Relaxed crystal structures

ScNiSn (P63mc), relaxed in r2SCAN:
{"group": "P6_3mc", "cell": {"a": 4.343, "c": 6.69}, "sites": [["Sc", "2a", 0, 0, 0], ["Ni", "2b", "1/3", "2/3", 0.174], ["Sn", "2b", "1/3", "2/3", 0.7652]]}

HfNiSn (P63mc), no spin, relaxed in r2SCAN:
{"group": "P6_3mc", "cell": {"a": 4.288, "c": 6.822}, "sites": [["Hf", "2a", 0, 0, 0], ["Ni", "2b", "1/3", "2/3", 0.1402], ["Sn", "2b", "1/3", "2/3", 0.7561]]}

ScAuSn (P63mc), relaxed in r2SCAN:
{"group": "P6_3mc", "cell": {"a": 4.544, "c": 7.204}, "sites": [["Sc", "2a", 0, 0, 0], ["Au", "2b", "1/3", "2/3", 0.1571], ["Sn", "2b", "1/3", "2/3", 0.7695]]}

LiZrSn (P63/mmc), relaxed in r2SCAN:
{"group": "P6_3/mmc", "cell": {"a": 4.58, "c": 6.443}, "sites": [["Li", "2c", "1/3", "2/3", 0.25], ["Zr", "2a", 0, 0, 0], ["Sn", "2d", "1/3", "2/3", 0.75]]}
